Relaxed structures: SrPb2O2Cl2

One point defect at a time was put into SrPb2O2Cl2: O vacancy; Sr vacancy; Pb-on-Sr antisite. The perfect cell has 28 atoms. Its lattice was held, and the atoms relaxed.

A neutral O vacancy in SrPb2O2Cl2 (C2/m), 28-atom cell, relaxed in r2SCAN+rVV10:
27
Lattice="1.9232 -5.8198 6.3418 4.7969 -3.8799 -6.5378 6.7201 5.8198 -0.196" pbc="T T T"
Pb 8.025 -1.957 -5.182
Cl 11.04 0.032 -4.707
Cl 4.169 -1.954 -4.549
Cl 7.408 -3.854 -2.191
Cl 7.449 -0.014 -2.203
Pb 10.169 -1.908 -1.81
Pb 3.451 -3.879 -1.607
Pb 3.305 -0.022 -1.431
O 11.013 -3.902 -0.825
O 4.342 -5.767 -0.608
O 4.361 -1.947 -0.589
O 4.345 1.909 -0.608
Sr 13.343 -3.881 -0.434
Sr 6.735 -5.814 -0.209
Sr 6.739 -1.927 -0.161
Sr 6.722 1.92 -0.191
O 9.125 -5.855 0.183
O 9.152 -1.901 0.225
O 9.118 1.947 0.218
Pb 9.943 -3.888 1.2
Pb 10.042 0.016 1.217
Pb 3.212 -1.923 1.37
Cl 6.013 0.008 1.834
Cl 6.427 -3.906 1.874
Cl 9.116 -1.95 4.1
Cl 2.371 -3.883 4.275
Pb 5.384 -1.958 4.7

A neutral O vacancy in SrPb2O2Cl2 (C2/m), 28-atom cell, relaxed in rVV10:
27
Lattice="2.0355 -5.9083 6.3747 4.7562 -3.9388 -6.4744 6.7917 5.9083 -0.0997" pbc="T T T"
Pb 7.979 -2.003 -5.045
Cl 4.143 -1.983 -4.464
Cl 11.149 0.042 -4.523
Cl 7.451 -3.916 -2.11
Cl 7.515 -0.005 -2.117
Pb 10.301 -1.939 -1.697
Pb 3.518 -3.938 -1.586
Pb 3.366 -0.016 -1.434
O 11.155 -3.96 -0.678
O 4.41 -5.864 -0.563
O 4.414 1.927 -0.562
O 4.417 -1.96 -0.547
Sr 13.482 -3.934 -0.237
Sr 6.803 -5.905 -0.111
Sr 6.8 -1.955 -0.073
Sr 6.793 1.951 -0.085
O 9.195 -5.948 0.329
O 9.211 -1.934 0.369
O 9.192 1.975 0.369
Pb 10 -3.95 1.375
Pb 3.203 -1.939 1.446
Pb 10.111 0.013 1.389
Cl 6.1 0.004 1.945
Cl 6.496 -3.962 1.98
Cl 9.306 -1.977 4.228
Cl 2.488 -3.946 4.299
Pb 5.565 -1.991 4.753

A neutral Sr vacancy in SrPb2O2Cl2 (C2/m), 28-atom cell, spin-polarized, relaxed in r2SCAN+rVV10:
{"group": "P-1", "cell": {"a": 8.82, "b": 8.892, "c": 8.989, "alpha": 82.14, "beta": 83.0, "gamma": 73.56}, "sites": [["Cl", "2i", 0.0038, 0.1068, 0.658], ["Cl", "2i", 0.2508, 0.1449, 0.0867], ["Cl", "2i", 0.2522, 0.3632, 0.449], ["Cl", "2i", 0.4943, 0.3578, 0.8073], ["O", "2i", 0.0735, 0.4884, 0.8488], ["O", "2i", 0.1871, 0.7529, 0.9019], ["O", "2i", 0.3239, 0.7351, 0.5997], ["O", "2i", 0.4188, 0.0043, 0.6584], ["Pb", "2i", 0.068, 0.7336, 0.7066], ["Pb", "2i", 0.1841, 0.5174, 0.0565], ["Pb", "2i", 0.3181, 0.974, 0.4422], ["Pb", "2i", 0.4247, 0.7758, 0.8033], ["Sr", "1h", 0.5, 0.5, 0.5], ["Sr", "2i", 0.2277, 0.2312, 0.7688]]}

A neutral Sr vacancy in SrPb2O2Cl2 (C2/m), 28-atom cell, spin-polarized, relaxed in rVV10:
{"group": "P-1", "cell": {"a": 8.927, "b": 8.947, "c": 9.002, "alpha": 83.1, "beta": 74.32, "gamma": 84.02}, "sites": [["Cl", "2i", 0.0002, 0.6586, 0.1109], ["Cl", "2i", 0.25, 0.445, 0.3661], ["Cl", "2i", 0.2521, 0.086, 0.1438], ["Cl", "2i", 0.4969, 0.8096, 0.3594], ["O", "2i", 0.0734, 0.8451, 0.4874], ["O", "2i", 0.186, 0.9087, 0.7552], ["O", "2i", 0.3254, 0.5982, 0.7339], ["O", "2i", 0.419, 0.6601, 0.0101], ["Pb", "2i", 0.0681, 0.7038, 0.7336], ["Pb", "2i", 0.183, 0.0621, 0.5231], ["Pb", "2i", 0.3204, 0.4368, 0.9689], ["Pb", "2i", 0.4257, 0.8114, 0.7813], ["Sr", "1h", 0.5, 0.5, 0.5], ["Sr", "2i", 0.2287, 0.7658, 0.2344]]}

A neutral Pb-on-Sr antisite in SrPb2O2Cl2 (C2/m), 28-atom cell, relaxed in r2SCAN+rVV10:
{"group": "P-1", "cell": {"a": 8.82, "b": 8.892, "c": 8.989, "alpha": 82.14, "beta": 83.0, "gamma": 73.56}, "sites": [["Cl", "2i", 0.0075, 0.8681, 0.3141], ["Cl", "2i", 0.2449, 0.3808, 0.4426], ["Cl", "2i", 0.2591, 0.1166, 0.0629], ["Cl", "2i", 0.4951, 0.6354, 0.1917], ["O", "2i", 0.0773, 0.4862, 0.8481], ["O", "2i", 0.1742, 0.7596, 0.9025], ["O", "2i", 0.3269, 0.7369, 0.5979], ["O", "2i", 0.4222, 0.011, 0.6531], ["Pb", "1a", 0, 0, 0], ["Pb", "2i", 0.0712, 0.7244, 0.6943], ["Pb", "2i", 0.1796, 0.5229, 0.0558], ["Pb", "2i", 0.3215, 0.9745, 0.4441], ["Pb", "2i", 0.4303, 0.7735, 0.8048], ["Sr", "1h", 0.5, 0.5, 0.5], ["Sr", "2i", 0.2476, 0.2465, 0.7526]]}

A neutral Pb-on-Sr antisite in SrPb2O2Cl2 (C2/m), 28-atom cell, relaxed in rVV10:
{"group": "P-1", "cell": {"a": 8.927, "b": 8.947, "c": 9.002, "alpha": 83.1, "beta": 74.32, "gamma": 84.02}, "sites": [["Cl", "2i", 0.0073, 0.318, 0.8686], ["Cl", "2i", 0.2438, 0.4402, 0.3809], ["Cl", "2i", 0.2608, 0.0649, 0.1187], ["Cl", "2i", 0.4938, 0.1896, 0.6349], ["O", "2i", 0.0776, 0.8449, 0.4834], ["O", "2i", 0.1744, 0.9055, 0.7612], ["O", "2i", 0.3275, 0.5947, 0.7342], ["O", "2i", 0.4217, 0.6561, 0.0134], ["Pb", "1a", 0, 0, 0], ["Pb", "2i", 0.0721, 0.689, 0.7198], ["Pb", "2i", 0.1792, 0.0609, 0.5261], ["Pb", "2i", 0.3222, 0.4389, 0.9703], ["Pb", "2i", 0.4302, 0.8098, 0.7772], ["Sr", "1h", 0.5, 0.5, 0.5], ["Sr", "2i", 0.2481, 0.752, 0.2467]]}
